Relaxed crystal structures

BeAl2Ge2As4 (R-3m), relaxed in r2SCAN+rVV10:
{"group": "R-3m", "cell": {"a": 3.759, "c": 46.108}, "sites": [["Be", "3a", 0, 0, 0], ["Al", "6c", 0, 0, 0.0561], ["Ge", "6c", 0, 0, 0.1096], ["As", "6c", 0, 0, 0.1991], ["As", "6c", 0, 0, 0.3631]]}

BeAl2Ge2As4 (I41/amd), relaxed in r2SCAN+rVV10:
{"group": "I4_1/amd", "origin": 1, "cell": {"a": 3.961, "c": 49.601}, "sites": [["Be", "4a", 0, 0, 0], ["As", "8e", 0, 0, 0.7738], ["Al", "8e", 0, 0, 0.5509], ["As", "8e", 0, 0, 0.3313], ["Ge", "8e", 0, 0, 0.1108]]}

BeAl2Ge2As4 (P21/c), relaxed in r2SCAN+rVV10:
{"group": "P2_1/c", "cell": {"a": 5.573, "b": 5.575, "c": 24.921, "beta": 96.43}, "sites": [["Be", "4e", 0.1941, 0.1248, 0.1396], ["Al", "4e", 0.2504, 0.6254, 0.25], ["Al", "4e", 0.303, 0.1259, 0.3572], ["Ge", "4e", 0.1408, 0.6235, 0.0285], ["Ge", "4e", 0.3624, 0.6266, 0.4715], ["As", "4e", 0.0128, 0.641, 0.8084], ["As", "4e", 0.0693, 0.1129, 0.9127], ["As", "4e", 0.407, 0.1369, 0.5882], ["As", "4e", 0.4543, 0.6082, 0.6915]]}

BeAl2Ge2As4 (P-4), relaxed in r2SCAN+rVV10:
{"group": "P-4", "cell": {"a": 5.55, "c": 49.921}, "sites": [["Al", "1a", 0, 0, 0], ["Al", "1c", 0.5, 0.5, 0], ["As", "4h", 0.2499, 0.25, 0.0289], ["Al", "2g", 0, 0.5, 0.0578], ["Al", "2g", 0, 0.5, 0.9422], ["As", "4h", 0.7499, 0.25, 0.0868], ["Al", "2e", 0, 0, 0.1157], ["Al", "2f", 0.5, 0.5, 0.1157], ["As", "4h", 0.2496, 0.2499, 0.1446], ["Al", "2g", 0, 0.5, 0.1735], ["Al", "2g", 0, 0.5, 0.8266], ["As", "4h", 0.7628, 0.2362, 0.2025], ["Be", "2e", 0, 0, 0.2291], ["Ge", "2f", 0.5, 0.5, 0.2288], ["As", "4h", 0.2502, 0.2251, 0.2555], ["Be", "2g", 0, 0.5, 0.7183], ["Ge", "2g", 0, 0.5, 0.2821], ["As", "4h", 0.7228, 0.2478, 0.3083], ["Be", "2f", 0.5, 0.5, 0.3348], ["Ge", "2e", 0, 0, 0.3349], ["As", "4h", 0.2485, 0.2767, 0.3615], ["Be", "2g", 0, 0.5, 0.387], ["Al", "2g", 0, 0.5, 0.6136], ["As", "4h", 0.7631, 0.2636, 0.4132], ["Ge", "2e", 0, 0, 0.4427], ["Ge", "2f", 0.5, 0.5, 0.4428], ["Ge", "4h", 0.253, 0.2471, 0.4713], ["Ge", "2g", 0, 0.5, 0.4994]]}

BeAl2Ge2As4 (C2), relaxed in r2SCAN+rVV10:
{"group": "C2", "cell": {"a": 11.093, "b": 11.094, "c": 25.163, "beta": 96.33}, "sites": [["Ge", "2a", 0, 0, 0], ["Ge", "2a", 0, 0.514, 0], ["Ge", "4c", 0.257, 0.257, 0], ["Ge", "4c", 0.1405, 0.1303, 0.0552], ["Ge", "4c", 0.8872, 0.3836, 0.0552], ["As", "4c", 0.3915, 0.3807, 0.0607], ["As", "4c", 0.1389, 0.6333, 0.0607], ["Ge", "4c", 0.0277, 0.257, 0.1109], ["Ge", "4c", 0.7783, 0.507, 0.1133], ["Be", "4c", 0.2765, 0.507, 0.106], ["Be", "4c", 0.0269, 0.757, 0.1074], ["As", "4c", 0.9077, 0.1242, 0.162], ["As", "4c", 0.6571, 0.3732, 0.1633], ["As", "4c", 0.1733, 0.3898, 0.162], ["As", "4c", 0.9246, 0.6407, 0.1633], ["Al", "4c", 0.0543, 0.0071, 0.2206], ["Al", "4c", 0.056, 0.5069, 0.2206], ["Al", "4c", 0.3051, 0.2579, 0.2206], ["Al", "4c", 0.8052, 0.2561, 0.2206], ["As", "4c", 0.1877, 0.1388, 0.278], ["As", "4c", 0.9513, 0.3751, 0.278], ["As", "4c", 0.4508, 0.3759, 0.2789], ["As", "4c", 0.1887, 0.6381, 0.2789], ["Be", "4c", 0.0828, 0.2569, 0.3312], ["Be", "4c", 0.0829, 0.7571, 0.3315], ["Ge", "4c", 0.8327, 0.507, 0.3309], ["Ge", "4c", 0.3331, 0.507, 0.332], ["As", "4c", 0.9781, 0.1387, 0.3845], ["As", "4c", 0.2143, 0.3752, 0.3845], ["As", "4c", 0.7146, 0.3759, 0.3843], ["As", "4c", 0.9773, 0.6382, 0.3842], ["Al", "4c", 0.1109, 0.0071, 0.4425], ["Al", "4c", 0.1103, 0.5069, 0.4423], ["Al", "4c", 0.3605, 0.2567, 0.4422], ["Al", "4c", 0.8606, 0.2573, 0.4421], ["As", "4c", 0.2502, 0.1325, 0.5003], ["As", "2b", 0, 0.3816, 0.5], ["As", "2b", 0, 0.8813, 0.5]]}

BeAl2Ge2As4 (C2), relaxed in r2SCAN+rVV10:
{"group": "I2", "cell": {"a": 16.672, "b": 16.649, "c": 11.079, "beta": 89.99}, "sites": [["Ge", "4c", 0.1671, 0, -0.0018], ["Ge", "2a", 0, 0.1705, 0], ["Ge", "2a", 0, 0.8282, 0], ["Ge", "4c", -0.0001, 0, 0.2552], ["Ge", "4c", 0.0844, 0.0851, 0.1277], ["Ge", "4c", 0.0835, 0.9133, 0.8708], ["Ge", "4c", 0.1706, 0.1659, 0.2574], ["Ge", "4c", 0.1688, 0.83, 0.744], ["Ge", "2b", 0.5, -0.0017, 0], ["Ge", "2a", 0, 0.4984, 0], ["Be", "4c", 0.1669, 0.0005, 0.4988], ["Be", "4c", 0.3322, 0.1642, 0.0025], ["Be", "4c", 0.0032, 0.3331, 0.2483], ["Be", "4c", 0.1665, 0.666, -0.0004], ["Al", "4c", 0.1638, 0.8323, 0.2488], ["Al", "4c", 0.1656, 0.1639, 0.7531], ["Al", "2b", 0.5, 0.6656, 0], ["Al", "2b", 0.5, 0.3335, 0], ["Al", "4c", 0.3341, 0.8317, -0.0039], ["Al", "4c", 0.1659, 0.331, 0.0022], ["Al", "4c", 0.3332, 0.0055, 0.255], ["Al", "4c", 0.3332, -0.0028, 0.7492], ["Al", "4c", 0.003, 0.6648, 0.7506], ["As", "4c", 0.0884, 0.9207, 0.3825], ["As", "4c", 0.0889, 0.0784, 0.6165], ["As", "4c", 0.2557, 0.0862, 0.8821], ["As", "4c", 0.2516, 0.917, 0.1263], ["As", "4c", 0.0789, 0.2554, 0.8662], ["As", "4c", 0.0873, 0.7426, 0.1196], ["As", "4c", 0.2552, 0.2443, 0.1221], ["As", "4c", 0.2461, 0.7436, 0.8779], ["As", "4c", 0.2506, 0.0846, 0.3941], ["As", "4c", 0.2463, 0.9191, 0.6151], ["As", "4c", 0.0804, 0.2541, 0.3686], ["As", "4c", 0.0891, 0.7435, 0.6153], ["As", "4c", 0.4138, 0.0877, 0.1179], ["As", "4c", 0.4228, 0.9103, 0.8663], ["As", "4c", 0.0802, 0.4131, 0.1325], ["As", "4c", 0.089, 0.5851, 0.8832]]}

BeAl2Ge2As4 (P-421m), relaxed in r2SCAN+rVV10:
{"group": "P-42_1m", "cell": {"a": 5.551, "c": 49.967}, "sites": [["Be", "2c", 0, 0.5, 0.0554], ["Be", "2c", 0, 0.5, 0.2769], ["Be", "2c", 0, 0.5, 0.6127], ["Be", "2c", 0, 0.5, 0.8337], ["Al", "2a", 0, 0, 0], ["Al", "2c", 0, 0.5, 0.3862], ["Al", "4d", 0, 0, 0.1109], ["Al", "4d", 0, 0, 0.2218], ["Al", "4d", 0, 0, 0.3326], ["Ge", "2c", 0, 0.5, 0.1663], ["Ge", "2c", 0, 0.5, 0.5005], ["Ge", "2c", 0, 0.5, 0.7226], ["Ge", "2c", 0, 0.5, 0.9446], ["Ge", "4d", 0, 0, 0.4428], ["Ge", "4e", 0.2474, 0.7474, 0.4714], ["As", "4e", 0.2375, 0.7375, 0.0289], ["As", "4e", 0.2373, 0.7373, 0.5866], ["As", "4e", 0.2383, 0.7383, 0.2507], ["As", "4e", 0.2377, 0.7377, 0.8072], ["As", "4e", 0.2626, 0.7626, 0.1398], ["As", "4e", 0.2626, 0.7626, 0.9181], ["As", "4e", 0.2646, 0.7646, 0.3617], ["As", "4e", 0.2649, 0.7649, 0.6964]]}

BeAl2Ge2As4 (P1), relaxed in r2SCAN+rVV10:
{"group": "P1", "cell": {"a": 7.844, "b": 7.841, "c": 25.147, "alpha": 94.48, "beta": 94.48, "gamma": 89.92}, "sites": [["Ge", "1a", 0.993, 0.993, 0], ["Ge", "1a", 0.5072, 0.9931, 0], ["Ge", "1a", 0.9924, 0.5069, 0], ["Ge", "1a", 0.5066, 0.507, 0], ["Ge", "1a", 0.2638, 0.0106, 0.0551], ["Ge", "1a", 0.2633, 0.5169, 0.0551], ["As", "1a", 0.7656, 0.0128, 0.061], ["As", "1a", 0.7644, 0.5177, 0.061], ["Ge", "1a", 0.2774, 0.2777, 0.1107], ["Ge", "1a", 0.278, 0.7783, 0.113], ["Be", "1a", 0.7764, 0.2766, 0.1064], ["Be", "1a", 0.7767, 0.7769, 0.1076], ["As", "1a", 0.0251, 0.2774, 0.1622], ["As", "1a", 0.0237, 0.8037, 0.1633], ["As", "1a", 0.5555, 0.3037, 0.1622], ["As", "1a", 0.5575, 0.7779, 0.1633], ["Be", "1a", 0.0544, 0.0544, 0.2158], ["Be", "1a", 0.553, 0.5534, 0.2158], ["Ge", "1a", 0.5559, 0.0547, 0.2158], ["Ge", "1a", 0.0516, 0.5532, 0.2158], ["As", "1a", 0.3047, 0.0806, 0.2682], ["As", "1a", 0.3289, 0.5534, 0.2681], ["As", "1a", 0.8311, 0.0552, 0.2691], ["As", "1a", 0.8031, 0.5794, 0.2691], ["Be", "1a", 0.33, 0.3304, 0.3212], ["Be", "1a", 0.8302, 0.8303, 0.3217], ["Ge", "1a", 0.8304, 0.3307, 0.3224], ["Ge", "1a", 0.3301, 0.8302, 0.3212], ["As", "1a", 0.1074, 0.3434, 0.3747], ["As", "1a", 0.5795, 0.3442, 0.3746], ["As", "1a", 0.0808, 0.8438, 0.3744], ["As", "1a", 0.606, 0.8431, 0.3743], ["Al", "1a", 0.1081, 0.1079, 0.4325], ["Al", "1a", 0.6073, 0.1079, 0.4323], ["Al", "1a", 0.1085, 0.6084, 0.4326], ["Al", "1a", 0.6077, 0.6084, 0.4326], ["As", "1a", 0.3725, 0.1227, 0.4902], ["As", "1a", 0.8719, 0.122, 0.49], ["As", "1a", 0.3726, 0.6224, 0.4905], ["As", "1a", 0.8725, 0.623, 0.4902], ["Al", "1a", 0.3871, 0.3866, 0.5482], ["Al", "1a", 0.8865, 0.3866, 0.5479], ["Al", "1a", 0.3871, 0.8874, 0.5481], ["Al", "1a", 0.8865, 0.8874, 0.5481], ["As", "1a", 0.1509, 0.4007, 0.6057], ["As", "1a", 0.6515, 0.4009, 0.606], ["As", "1a", 0.1511, 0.9022, 0.6057], ["As", "1a", 0.6514, 0.9021, 0.606], ["Al", "1a", 0.1657, 0.166, 0.6639], ["Al", "1a", 0.6659, 0.1661, 0.6642], ["Al", "1a", 0.1654, 0.6657, 0.6631], ["Al", "1a", 0.6657, 0.6658, 0.6636], ["As", "1a", 0.4296, 0.1805, 0.7219], ["As", "1a", 0.9309, 0.1805, 0.722], ["As", "1a", 0.4292, 0.6802, 0.721], ["As", "1a", 0.9308, 0.6802, 0.721], ["Al", "1a", 0.4435, 0.4456, 0.7792], ["Al", "1a", 0.9457, 0.4456, 0.7793], ["Al", "1a", 0.4435, 0.944, 0.7792], ["Al", "1a", 0.9456, 0.9439, 0.7792], ["As", "1a", 0.2093, 0.4757, 0.838], ["As", "1a", 0.7089, 0.476, 0.8365], ["As", "1a", 0.2092, 0.9432, 0.838], ["As", "1a", 0.7089, 0.9423, 0.8365], ["Ge", "1a", 0.222, 0.2222, 0.8891], ["Ge", "1a", 0.7214, 0.2217, 0.8867], ["Be", "1a", 0.2233, 0.7235, 0.8941], ["Be", "1a", 0.7228, 0.7231, 0.8924], ["Ge", "1a", 0.4895, 0.2362, 0.9447], ["Ge", "1a", 0.9824, 0.2361, 0.9447], ["As", "1a", 0.4875, 0.7348, 0.9393], ["As", "1a", 0.9816, 0.7348, 0.9392]]}

BeAl2Ge2As4 (Pc), relaxed in r2SCAN+rVV10:
{"group": "Pc", "cell": {"a": 9.6, "b": 11.783, "c": 6.799, "beta": 89.97}, "sites": [["Be", "2a", 0, 0.0782, 0], ["Be", "2a", 0.3384, 0.2428, 0.1631], ["Al", "2a", 0.0061, 0.2414, 0.4991], ["Al", "2a", 0.0136, 0.4129, 0.0037], ["Al", "2a", 0.3353, 0.415, 0.6725], ["Al", "2a", 0.68, 0.4139, 0.3362], ["Ge", "2a", 0.3333, 0.0798, 0.6665], ["Ge", "2a", 0.5888, 0.0816, 0.6621], ["Ge", "2a", 0.6796, 0.2463, 0.8381], ["Ge", "2a", 0.6839, 0.084, 0.3281], ["As", "2a", 0.2412, 0.0909, 0.0051], ["As", "2a", 0.2616, 0.2472, 0.4821], ["As", "2a", 0.2667, 0.4057, 0.0159], ["As", "2a", 0.5775, 0.2489, 0.1672], ["As", "2a", 0.5915, 0.4155, 0.6731], ["As", "2a", 0.9302, 0.4159, 0.3401], ["As", "2a", 0.9322, 0.2391, 0.8448], ["As", "2a", 0.9354, 0.0734, 0.3193]]}
